Relaxed structures: amorphous Si53Al27Ti20 oxide

A learned potential made each cell by melting and quenching, and DFT then relaxed it at 0 K.

A cell of the glass, with its volume free (Al10O67Si19Ti7), relaxed in r2SCAN+rVV10:
103
Lattice="11.0445 0 0 0 11.0445 0 0 0 11.0445" pbc="T T T"
O 4.68 8.44 0.107
O 7.348 0.287 0.168
O 7.387 7.973 0.196
Si 9.342 3.785 0.297
O 8.969 5.351 0.321
Ti 3.616 3.625 0.357
O 0.919 6.704 0.838
O 1.903 2.302 0.884
O 5.746 6.153 0.872
Al 8.534 6.907 0.951
O 2.999 5.045 1.217
O 3.124 10.216 1.294
O 4.845 2.666 1.36
Al 10.156 9.747 1.435
O 9.514 3.25 1.845
Si 1.855 5.958 1.938
O 9.423 8.196 1.881
Ti 7.11 11.038 1.958
O 9.181 0.032 2.179
O 7.262 1.823 2.404
Si 6.165 5.926 2.42
O 0.548 9.8 2.428
O 5.44 10.986 2.369
Al 1.862 1.909 2.612
Si 5.924 2.8 2.569
O 6.396 4.35 2.65
O 7.664 6.643 2.61
Ti 9.406 1.8 2.84
O 0.842 5.036 2.81
Al 3.866 10.391 2.805
O 2.631 7.02 2.866
O 0.237 1.389 3.229
O 2.771 3.15 3.331
Al 8.371 8.132 3.295
O 2.568 0.423 3.443
O 5.197 6.713 3.415
O 7.423 9.616 3.581
Ti 0.909 10.679 3.84
Si 3.826 7.467 3.884
O 3.964 9.051 3.864
O 5.23 2.38 3.969
Si 0.469 5.319 4.37
O 11.04 6.881 4.354
O 8.869 2.22 4.481
Si 3.844 3.048 4.511
O 10.376 4.288 4.829
O 9.135 8.435 4.884
O 4.222 4.491 5.108
O 0.459 9.482 5.145
O 7.844 4.672 5.316
Al 7.869 9.702 5.328
Si 9.035 3.588 5.383
O 1.7 5.089 5.351
O 3.479 6.98 5.384
Si 10.697 8.075 5.4
O 3.192 2.106 5.65
Si 3.183 5.47 5.903
O 8.375 11.016 6.383
O 6.094 6.376 6.628
O 7.067 8.931 6.657
O 4.847 0.422 6.945
O 8.971 3.02 6.89
O 10.787 7.561 6.876
Si 3.629 1.481 7.048
Ti 7.355 5.147 7.045
O 10.857 1.049 7.246
Al 9.165 1.337 7.239
O 3.237 5.198 7.454
O 2.388 0.605 7.615
O 4.277 8.616 7.61
Ti 5.885 7.802 7.69
O 8.681 5.972 7.907
O 6.432 3.905 8.01
Al 7.804 10.104 7.962
O 4.066 2.625 8.083
Al 10.379 6.383 8.086
Si 0.903 0.474 8.254
O 0.391 5.069 8.255
Ti 4.635 10.237 8.306
O 9.104 9.144 8.56
O 0.613 9.961 8.554
O 8.281 0.791 8.749
Al 2.046 4.99 8.685
O 6.289 9.776 8.832
Si 5.345 3.172 8.906
O 5.932 6.96 9.316
Si 10.47 9.21 9.357
O 6.027 1.852 9.588
O 10.96 7.574 9.561
O 0.841 1.281 9.677
O 2.38 6.32 9.728
O 3.715 10.549 9.822
O 2.233 3.573 9.857
Si 7.511 1.436 10.07
O 4.754 4.105 10.104
Si 1.367 7.285 10.424
Si 1.092 2.616 10.512
O 8.283 2.775 10.609
O 2.03 8.722 10.604
O 10.8 3.472 10.72
O 10.314 9.849 10.81
Si 5.908 7.42 10.86
Si 3.413 9.467 10.989

A cell of the glass, with its volume free (Al10O67Si19Ti7), relaxed in r2SCAN+rVV10:
103
Lattice="11.0616 0 0 0 11.0616 0 0 0 11.0616" pbc="T T T"
O 2.22 10.735 0.114
Al 5.588 10.49 0.295
Si 2.863 9.296 0.396
O 9.432 1.811 0.595
O 2.683 2.222 0.603
O 1.358 4.516 0.732
O 6.85 9.556 0.984
Si 7.794 4.712 1.54
O 4.606 0.04 1.603
Si 1.855 3.213 1.557
O 0.255 8.425 1.56
O 9.404 10.19 1.782
O 7.68 6.305 1.876
O 2.908 8.961 1.97
Al 9.844 2.547 2.134
Si 7.88 9.863 2.131
O 0.576 2.345 2.224
O 9.107 4.06 2.236
O 6.507 3.984 2.289
O 2.676 3.761 2.833
Al 10.226 9.078 2.849
O 2.112 6.518 2.868
Ti 1.615 8.144 2.983
Si 4.103 0.505 3.055
O 8.266 8.515 3.11
O 7.381 11.046 3.134
O 2.451 0.675 3.231
Si 7.639 6.977 3.337
Al 0.571 0.865 3.432
O 9.783 1.327 3.447
O 4.822 1.89 3.477
O 0.537 10.11 3.475
Ti 6.072 3.136 3.811
O 0.173 5.109 3.889
O 10.786 7.693 3.874
Ti 1.986 4.961 3.997
O 6.201 6.963 4.002
Si 8.347 0.826 4.149
O 8.704 6.172 4.256
O 7.523 2.197 4.371
O 4.174 10.506 4.354
Si 10.287 6.269 4.533
O 2.111 8.52 4.9
Ti 2.299 10.527 4.856
O 3.401 6.078 4.974
O 5.622 4.354 5.124
O 0.927 0.838 5.2
Al 5.244 6.154 5.178
O 8.719 11 5.425
O 1.883 4.024 5.565
Si 2.99 7.448 5.794
O 4.465 8.091 5.807
O 10.499 6.178 6.126
O 2.905 10.815 6.525
O 4.043 2.602 6.609
O 6.557 9.597 6.57
Ti 4.835 9.791 6.572
O 7.644 3.39 6.653
Si 2.681 3.444 6.808
Al 0.44 1.076 6.891
O 5.624 6.04 6.894
Al 8.039 10.426 6.916
O 9.981 1.921 6.985
O 8.265 7.33 7.105
O 2.313 7.037 7.196
Ti 6.061 4.09 7.251
O 1.772 2.179 7.419
Si 9.76 6.81 7.443
O 5.093 0.465 7.531
Si 8.532 2.325 7.468
Al 3.424 1.163 7.561
O 7.55 0.98 7.73
O 3.212 4.632 7.807
O 10.754 8.048 7.824
Al 6.855 6.779 7.943
O 0.388 10.678 7.863
O 4.187 9.136 8.163
O 8.983 9.939 8.236
Si 2.693 6.038 8.439
O 7.058 5.1 8.528
Si 10.503 9.515 8.481
Si 6.084 1.164 8.617
O 5.857 2.763 8.567
O 9.637 5.713 8.616
O 8.72 2.888 8.992
O 6.228 7.808 9.202
O 3.296 1.144 9.302
O 1.447 5.554 9.325
O 3.811 6.777 9.348
Si 4.686 8.153 9.328
Al 8.526 4.664 9.472
O 6.107 0.41 10.018
O 0.732 1.554 10.066
O 10.687 9.229 10.1
Ti 10.15 2.266 10.165
O 10.443 4.063 10.339
Si 2.264 1.147 10.5
Si 0.516 5.208 10.588
O 1.942 8.186 10.707
O 4.388 9.117 10.741
O 7.826 4.575 11.028
O 10.865 6.599 10.972
Si 0.335 8.129 11.026

A cell of the glass, with its volume free (Al10O67Si19Ti7), relaxed in r2SCAN+rVV10:
103
Lattice="11.187 0 0 0 11.187 0 0 0 11.187" pbc="T T T"
Al 9.778 8.286 0.049
O 10.427 9.953 0.027
O 0.969 5.046 0.107
O 1.716 2.24 0.306
Si 1.348 6.668 0.283
O 8.267 0.238 0.561
Si 10.607 4.751 0.727
O 10.646 3.216 1.212
O 3.193 11.058 1.209
Al 9.702 11.002 1.354
O 7.418 3.964 1.461
O 3.93 8.439 1.486
O 8.891 8.41 1.546
O 11.129 0.723 1.623
Si 0.632 2.155 1.557
O 1.639 6.933 1.859
O 10.47 5.691 2.049
Si 3.496 9.843 2.19
O 7.206 1.652 2.843
O 1.581 2.436 2.832
Si 7.344 3.27 2.88
O 4.851 10.349 2.961
O 9.066 10.491 3.029
Ti 0.391 6.668 3.126
Si 9.124 8.757 3.126
O 2.321 9.526 3.221
O 10.603 8.189 3.479
O 6.142 4.028 3.647
O 8.731 3.566 3.704
Al 7.876 0.448 3.855
O 3.68 4.616 4.22
O 10.799 1.997 4.322
O 8.11 8.381 4.308
Si 1.236 2.013 4.381
O 1.18 5.636 4.375
Si 5.05 10.866 4.441
O 4.912 1.258 4.721
O 6.675 10.577 4.708
O 1.77 0.595 4.845
Si 9.482 2.722 4.84
Si 5.182 4.52 4.812
Al 2.073 10.094 4.822
Si 2.315 4.726 5.128
O 8.496 1.423 5.23
O 1.742 3.217 5.325
O 3.94 10.087 5.4
O 5.637 5.938 5.493
O 1.068 8.991 5.741
Al 7.348 9.173 5.654
O 9.845 3.776 6.009
O 5.352 3.484 6.061
Si 5.168 1.903 6.207
O 5.866 8.589 6.41
O 2.771 5.348 6.5
O 6.406 1.145 6.904
O 3.818 1.636 7.045
Ti 5.527 6.831 7.032
Al 4.216 9.341 7.029
O 8.291 9.854 6.953
O 10.078 0.968 7.196
Ti 8.214 1.013 7.276
O 3.863 7.645 7.4
Ti 1.066 8.844 7.519
Si 9.559 3.786 7.593
O 2.542 9.985 7.608
O 8.279 2.786 7.775
O 1.376 1.3 7.923
O 7.19 6.761 7.918
Al 2.823 6.136 8.015
O 9.356 5.302 8.119
O 1.412 7.233 8.136
Ti 2.996 0.605 8.202
O 4.767 10.594 8.212
Si 11.043 1.596 8.313
O 10.8 3.192 8.455
O 4.719 5.747 8.568
O 10.925 9.667 8.646
Al 8.233 9.481 8.67
O 2.393 4.561 9.012
O 8.181 0.096 9.086
Ti 8.292 6.266 9.163
O 6.647 9.083 9.246
Si 5.467 10.082 9.593
O 8.908 8.024 9.68
O 10.741 0.917 9.768
O 3.376 1.64 9.793
Si 0.097 10.576 9.94
O 6.905 5.113 10.032
Si 5.275 5.461 10.073
O 1.685 10.707 10.157
O 7.564 2.365 10.348
Ti 2.803 3.504 10.266
O 4.277 9.216 10.274
O 5.962 0.176 10.46
Si 7.492 0.785 10.476
O 4.398 4.254 10.747
O 2.698 7.095 10.671
O 9.345 4.922 10.875
Al 7.847 3.902 11.029
O 5.221 6.805 10.982
O 0.017 7.389 11
Al 2.554 0.702 11.099
Si 4.045 7.905 11.177

A cell of the glass, with its volume free (Al8O64Si19Ti7), relaxed in r2SCAN+rVV10:
98
Lattice="11.1357 0 0 0 11.1357 0 0 0 11.1357" pbc="T T T"
O 3.691 8.003 0.052
Si 9.522 4.487 0.243
O 1.684 5.123 0.231
Si 10.156 10.529 0.153
Ti 3.411 6.073 0.311
O 1.792 9.914 0.283
O 10.207 0.915 0.543
Si 7.411 9.545 0.733
O 10.182 5.877 0.758
Si 2.553 8.715 1.063
O 1.77 7.32 1.35
O 8.965 3.516 1.361
O 7.835 8.119 1.382
Al 0.591 5.998 1.524
O 10.426 9.617 1.497
Al 10.016 2.168 1.734
O 4.431 5.486 1.666
O 7.357 10.657 1.944
O 0.554 2.643 2.208
O 3.382 9.249 2.34
O 3.629 3.24 2.61
O 2.594 0.573 2.723
Si 4.706 4.402 2.883
Ti 2.088 2.293 2.982
Si 7.695 7.785 2.96
O 9.142 1.547 3.097
O 6.278 3.954 3.073
O 0.464 5.593 3.247
O 7.139 6.322 3.224
Ti 10.445 9.248 3.272
Si 3.568 10.569 3.29
O 5.122 11.03 3.341
Si 6.607 10.435 3.367
O 9.173 7.993 3.594
O 6.615 8.834 3.602
O 0.906 8.582 3.705
Si 7.363 4.874 3.892
O 8.962 4.592 3.98
O 4.395 5.118 4.304
Si 9.034 0.737 4.418
O 10.067 10.614 4.404
Ti 10.509 5.277 4.637
O 7.489 11.13 4.612
O 1.8 2.496 4.767
O 3.126 10.126 4.783
Ti 2.15 8.629 5.027
O 3.222 7.175 5.202
O 6.969 4.95 5.479
Si 3.646 5.691 5.591
O 9.137 1.683 5.719
O 10.273 6.627 5.765
Si 1.587 3.363 6.088
O 0.03 4 6.083
O 2.495 4.693 6.06
O 5.224 3.055 6.26
O 6.762 8.785 6.367
O 5.293 0.038 6.598
Si 6.016 4.376 6.625
O 1.31 8.724 6.573
Ti 6.92 10.618 6.716
O 4.832 5.62 6.868
Si 8.798 1.512 7.307
Al 5.339 1.671 7.309
O 7.148 1.447 7.448
O 1.756 2.466 7.407
Al 9.951 7.037 7.46
O 9.114 11.078 7.592
Al 10.491 4.068 7.78
O 9.248 5.395 7.879
O 2.726 6.841 7.864
O 6.861 4.143 7.998
Si 1.566 7.94 8
Ti 6.911 8.237 8.046
O 9.552 2.658 8.105
O 8.893 8.289 8.116
Al 4.303 6.524 8.428
O 0.189 7.287 8.425
O 4.102 1.852 8.481
O 7.093 9.976 8.559
O 0.678 4.636 8.729
O 5.055 8.101 8.694
Si 2.54 1.96 8.768
Si 7.866 5.16 8.791
O 7.001 6.5 8.756
Al 9.11 9.897 8.924
O 2.071 9.063 9.013
O 1.759 0.609 9.23
O 10.656 10.108 9.809
O 4.179 5.642 9.943
Si 2.294 10.382 9.892
O 2.247 3.001 9.994
O 3.886 10.538 10.028
Al 4.74 9.074 10.128
Si 1.072 4.086 10.181
O 8.371 4.718 10.235
O 10.788 3.595 10.778
O 8.547 10.08 10.817
O 6.084 9.32 11.096

A cell of the glass, with its volume free (Al10O65Si18Ti7), relaxed in r2SCAN+rVV10:
100
Lattice="10.8644 0 0 0 10.8644 0 0 0 10.8644" pbc="T T T"
O 6.001 7.256 0.131
Si 8.743 4.77 0.46
Si 0.986 8.646 0.494
O 10.397 9.427 0.478
O 6.493 0.096 0.565
Al 6.397 9.015 0.634
O 4.8 3.142 0.692
O 8.824 6.418 0.827
O 0.71 7.078 0.901
O 2.349 4.628 1.125
O 3.478 6.996 1.057
O 4.729 9.331 1.107
O 1.981 9.227 1.597
O 8.796 3.789 1.691
Ti 3.232 3.043 1.813
Si 6.108 0.735 2.114
Ti 1.755 6.141 2.061
O 7.425 8.469 2.08
O 2.223 1.555 2.323
O 7.162 1.903 2.276
Ti 3.643 8.58 2.287
O 4.588 1.232 2.431
Al 8.901 7.434 2.431
Si 8.307 2.832 2.931
O 0.501 5.165 2.972
O 10.108 8.392 3.244
O 6.323 10.437 3.187
Si 3.24 0.717 3.312
O 5.137 7.982 3.29
O 3.48 3.689 3.415
Si 6.468 8.832 3.396
O 9.555 2.071 3.531
O 8.344 6.229 3.492
O 2.504 6.967 3.53
O 3.327 10.009 3.661
O 7.575 3.78 4.028
O 0.257 10.727 4.263
Si 0.442 4.617 4.488
Si 10.738 9.186 4.507
Si 8.312 5.108 4.596
Al 10.741 1.527 4.655
O 1.079 3.095 4.679
O 7.363 8.612 4.673
O 3.141 1.301 4.83
Al 2.894 3.035 4.986
O 9.812 4.646 5.048
O 1.166 8.43 5.144
Si 2.238 7.176 5.247
O 1.424 5.58 5.385
O 3.695 8.026 5.439
O 9.629 9.095 5.797
Ti 3.46 9.726 5.827
O 7.549 5.615 5.95
Si 8.004 9.468 5.871
O 7.669 0.141 5.975
O 3.73 3.766 6.332
O 5.001 10.361 6.253
O 10.499 1.559 6.352
O 5.879 2.187 6.632
Al 6.266 0.526 6.942
O 2.281 6.933 6.959
O 10.408 6.65 7.132
O 7.62 8.645 7.201
Si 4.92 3.261 7.272
Al 1.037 5.776 7.463
Ti 9.248 7.86 7.605
O 2.749 9.393 7.592
O 1.929 1.908 7.7
Ti 7.491 5.163 7.663
Si 0.324 1.374 7.761
O 0.41 4.241 7.866
O 8.646 3.886 7.968
O 5.822 4.436 8.049
O 0.453 10.756 8.333
Al 2.627 7.723 8.518
O 6.429 0.213 8.673
O 4.333 2.674 8.738
O 8.076 6.595 8.694
Si 10.076 3.707 8.759
O 10.359 2.145 8.945
Al 1.98 10.247 8.918
O 9.889 8.781 8.96
Si 2.811 2.04 9.072
O 1.867 6.071 9.143
O 4.154 7.726 9.322
O 2.929 0.588 9.726
O 1.669 8.746 9.846
Si 7.149 0.763 9.969
O 2.221 3.153 10.049
O 8.691 0.235 10.088
O 6.95 2.362 10.079
Ti 5.691 3.692 10.167
O 9.87 4.436 10.219
Al 2.521 4.844 10.198
O 4.319 5.262 10.192
Si 9.263 9.596 10.198
Al 7.61 6.866 10.376
O 7.877 8.707 10.48
O 7.243 4.934 10.571
Si 4.455 6.857 10.611

A cell of the glass, with its volume free (Al10O67Si19Ti7), relaxed in r2SCAN+rVV10:
103
Lattice="11.3985 0 0 0 11.3985 0 0 0 11.3985" pbc="T T T"
O 7.634 1.625 0.117
O 7.396 4.296 0.073
Si 1.358 10.721 0.096
O 6.215 6.745 0.268
O 2.749 9.87 0.274
Al 8.125 10.286 0.328
O 2.576 4.989 0.395
Ti 0.584 6.241 0.819
O 10.36 6.906 0.82
O 1.497 2.505 0.895
Si 7.057 2.947 0.903
O 5.484 2.736 1.062
Ti 10.487 8.758 1.058
O 6.734 10.398 1.293
Si 1.93 3.968 1.513
O 1.374 7.721 1.514
O 9.504 10.391 1.473
O 1.141 11.34 1.619
O 4.318 7.802 1.705
Ti 2.866 8.814 1.741
Si 5.666 6.919 1.754
O 0.638 4.832 1.971
O 7.936 2.972 2.249
O 5.378 5.439 2.317
Ti 2.005 1.329 2.379
Al 4.527 2.661 2.481
O 3.724 1.066 2.567
O 2.947 3.485 2.636
O 6.723 7.605 2.758
O 10.555 8.712 3.013
Al 6.784 10.69 2.988
O 8.141 0.483 3.265
O 2.923 9.724 3.307
Al 9.492 10.39 3.262
Si 8.612 2.063 3.387
O 10.221 2.102 3.354
O 5.505 3.313 3.723
Si 5.693 4.89 3.815
O 7.98 9.531 3.792
O 5.384 10.549 3.968
Si 7.566 7.959 4.089
O 1.464 1.501 4.177
O 7.24 5.118 4.28
O 8.939 7.169 4.251
Si 10.466 7.716 4.38
O 10.645 10.99 4.404
Si 3.964 10.076 4.526
Al 11.115 1.299 4.582
O 11.336 6.369 4.561
O 8.157 2.625 4.834
O 4.756 5.834 4.788
Al 2.78 1.617 5.397
Si 7.802 4.09 5.432
O 6.675 7.832 5.429
O 3.888 2.893 5.516
O 4.031 8.746 5.476
O 3.293 11.261 5.484
O 10.604 8.719 5.639
O 0.354 3.432 5.918
Ti 10.963 5.073 5.905
Ti 5.023 7.258 5.867
O 9.143 4.73 6.072
O 10.92 0.993 6.297
O 6.481 3.868 6.37
Ti 10.856 10.402 6.383
Si 5.069 3.065 6.606
O 2.082 1.444 7.029
O 5.469 1.54 6.977
O 1.091 10.267 7.111
Al 0.476 2.175 7.155
Al 2.604 11.134 7.233
O 0.135 5.784 7.398
O 4.917 6.592 7.544
O 9.43 10.479 7.607
O 6.731 10.765 7.734
O 4.397 3.923 7.809
Si 5.485 0.383 8.09
O 4.063 11.041 8.178
Si 8.085 10.221 8.415
Si 4.621 5.341 8.531
O 11.215 2.252 8.735
O 7.888 8.69 8.841
Al 10.867 5.902 8.996
O 8.543 2.191 9.127
O 9.872 4.507 9.211
O 3.239 5.689 9.315
O 10.255 7.489 9.298
O 6.025 1.131 9.455
Si 9.95 2.959 9.55
O 5.793 5.148 9.608
O 1.879 3.379 9.814
Si 8.797 7.784 9.839
Si 7.543 1.258 9.969
O 8.071 6.378 10.022
O 8.126 11.048 9.976
Si 2.178 4.879 10.178
O 0.783 5.797 10.286
O 1.33 0.48 10.41
Al 0.796 2.149 10.511
Si 6.858 5.607 10.707
O 10.538 2.598 11.01
O 8.841 8.713 11.225
O 0.18 9.594 11.31
